Relaxed structures: I41/a BaWO4(112) on R-3m Bi2Se3(0001)

1 cell of BaWO4(112) on 4 of Bi2Se3(0001), with [11-1] along [10-10]; the film is strained by +4.6% and −3.3% in the plane and +0.0% along its normal. The learned potential PET-MAD placed the film on the substrate, for up to three pairs of terminations. DFT then relaxed up to 6 Å on each side of the interface, with the rest of the substrate held and the rest of the film rigid, and the same atoms of each slab alone.

The interface (12 Ba, 24 Bi, 48 O, 36 Se and 12 W atoms), relaxed in r2SCAN+rVV10:
132
Lattice="0 7.1838 0 -8.2951 0 0 0 0 61.44" pbc="T T F"
Se -8.287 0.007 6.773
Se -4.139 0.007 6.773
Se -6.213 3.599 6.773
Se -2.066 3.599 6.773
Bi -6.215 1.204 8.311
Bi -2.067 1.204 8.311
Bi -8.289 4.795 8.311
Bi -4.141 4.795 8.311
Se -8.29 2.398 10.248
Se -4.143 2.398 10.248
Se -6.216 5.99 10.248
Se -2.069 5.99 10.248
Bi -4.148 0 12.167
Bi 0 0 12.167
Bi -6.221 3.592 12.167
Bi -2.074 3.592 12.167
Se -6.221 1.197 13.726
Se -2.074 1.197 13.726
Se -4.148 4.789 13.726
Se 0 4.789 13.726
Se -4.148 2.395 16.472
Se 0 2.395 16.472
Se -6.221 5.986 16.472
Se -2.074 5.986 16.472
Bi -4.148 0 18.031
Bi 0 0 18.031
Bi -6.221 3.592 18.031
Bi -2.074 3.592 18.031
Se -6.221 1.197 19.966
Se -2.074 1.197 19.966
Se -4.148 4.789 19.966
Se 0 4.789 19.966
Bi -4.148 2.395 21.902
Bi 0 2.395 21.902
Bi -6.221 5.986 21.902
Bi -2.074 5.986 21.902
Se -4.148 0 23.461
Se 0 0 23.461
Se -6.221 3.592 23.461
Se -2.074 3.592 23.461
Se -6.221 1.197 26.207
Se -2.074 1.197 26.207
Se -4.148 4.789 26.207
Se 0 4.789 26.207
Bi -4.148 2.395 27.766
Bi 0 2.395 27.766
Bi -6.221 5.986 27.766
Bi -2.074 5.986 27.766
Se -2.045 3.585 29.628
Se -8.234 0.014 29.727
Se -4.217 0.031 29.69
Se -6.255 3.531 29.753
Bi -2.062 1.191 31.483
Bi -8.278 4.782 31.506
Bi -4.134 4.826 31.467
Bi -6.187 1.19 32.271
Se -6.168 5.685 33.147
Se -2.141 6.058 33.139
Se -0.224 2.471 33.156
Se -3.875 2.551 33.191
O -6.236 1.097 34.555
O -6.67 3.948 35.663
O -0.045 6.324 35.703
O -1.316 3.734 36.096
Ba -4.006 4.648 36.144
Ba -1.72 1.126 36.218
W -5.98 1.176 36.307
W -8.114 4.701 36.368
O -4.498 2.14 36.565
O -5.514 6.73 36.851
O -7.481 1.647 37.169
O -2.374 6.169 37.756
O -7.815 4.814 38.129
O -2.515 1.975 38.705
O -4.351 4.229 38.843
O -5.411 1.614 39.323
W -3.959 2.627 39.534
W -1.993 6.192 39.511
Ba -8.164 2.593 39.599
Ba -6.069 6.223 39.552
O -0.54 0.005 39.76
O -1.644 4.57 40.167
O -3.404 6.808 40.419
O -6.535 4.067 41.12
O -3.647 2.716 41.295
O -6.775 7.16 41.996
O -0.258 2.169 42.22
O -1.354 6.736 42.707
W -8.19 0.569 42.904
Ba -4.052 0.568 42.89
W -6.137 4.166 42.864
Ba -1.98 4.166 42.879
O -4.677 5.181 43.061
O -5.776 2.565 43.546
O -7.552 4.76 43.772
O -2.388 2.019 44.473
O -7.795 0.668 44.649
O -2.627 5.112 45.35
O -4.405 0.121 45.573
O -5.502 4.688 46.06
Ba -6.128 2.118 46.232
W -1.989 2.118 46.217
Ba -8.2 5.703 46.243
W -4.043 5.704 46.258
O -0.529 3.133 46.415
O -1.628 0.517 46.9
O -3.404 2.711 47.126
O -6.535 7.154 47.826
O -3.647 5.803 48.002
O -6.775 3.064 48.703
O -0.258 5.256 48.927
O -1.348 2.643 49.426
W -6.199 0.051 49.577
Ba -2.033 0.051 49.577
W -8.186 3.655 49.614
Ba -4.058 3.654 49.612
O -4.757 1.068 49.784
O -5.789 5.645 50.281
O -7.643 0.677 50.424
O -2.333 5.079 51.157
O -7.765 3.71 51.352
O -2.731 0.914 52.128
O -4.638 3.135 52.294
Ba -0.164 1.509 52.83
O -5.729 0.567 52.89
W -2.032 5.138 52.933
Ba -6.142 5.214 52.929
W -4.195 1.539 53.009
O -0.566 6.149 53.273
O -1.615 3.525 53.517
O -3.52 5.683 53.715
O -3.849 1.777 54.676

The strained slab of I41/a BaWO4(112) alone (12 Ba, 48 O and 12 W atoms), relaxed in r2SCAN+rVV10:
72
Lattice="0 7.1838 0 -8.2951 0 0 0 0 33.6" pbc="T T F"
O -6.243 0.91 6.805
O -6.665 4.119 7.686
O -0.225 6.32 7.866
O -1.311 3.691 8.121
Ba -4.085 4.619 8.446
W -5.956 1.116 8.488
W -8.143 4.702 8.463
Ba -1.684 1.145 8.562
O -4.435 2.098 8.645
O -5.533 6.681 9.155
O -7.453 1.721 9.324
O -2.414 6.128 10.007
O -7.839 4.768 10.233
O -2.504 1.994 10.952
O -4.379 4.21 11.094
O -5.399 1.591 11.56
W -1.996 6.176 11.748
Ba -8.12 2.599 11.8
W -3.96 2.615 11.783
Ba -6.118 6.208 11.759
O -0.542 0.007 11.938
O -1.618 4.563 12.411
O -3.397 6.8 12.662
O -6.529 4.059 13.363
O -3.64 2.708 13.538
O -6.768 7.152 14.239
O -0.251 2.161 14.463
O -1.347 6.727 14.949
W -8.183 0.56 15.147
Ba -4.045 0.559 15.132
W -6.13 4.158 15.107
Ba -1.973 4.157 15.122
O -4.67 5.173 15.304
O -5.769 2.556 15.789
O -7.545 4.751 16.015
O -2.381 2.01 16.716
O -7.788 0.659 16.891
O -2.62 5.104 17.592
O -4.399 0.112 17.816
O -5.495 4.679 18.302
Ba -6.121 2.109 18.475
W -1.982 2.11 18.46
Ba -8.193 5.695 18.485
W -4.036 5.696 18.5
O -0.522 3.125 18.657
O -1.621 0.508 19.142
O -3.397 2.703 19.368
O -6.529 7.146 20.069
O -3.64 5.795 20.245
O -6.768 3.055 20.945
O -0.251 5.248 21.169
O -1.341 2.634 21.669
W -6.191 0.043 21.82
Ba -2.026 0.043 21.82
W -8.179 3.647 21.857
Ba -4.051 3.646 21.854
O -4.75 1.06 22.027
O -5.782 5.636 22.523
O -7.636 0.668 22.667
O -2.326 5.071 23.4
O -7.758 3.702 23.595
O -2.724 0.906 24.371
O -4.631 3.126 24.537
O -5.722 0.558 25.132
Ba -0.157 1.501 25.072
W -2.025 5.13 25.176
Ba -6.135 5.205 25.172
W -4.188 1.531 25.251
O -0.559 6.141 25.516
O -1.608 3.517 25.76
O -3.513 5.674 25.957
O -3.843 1.768 26.919
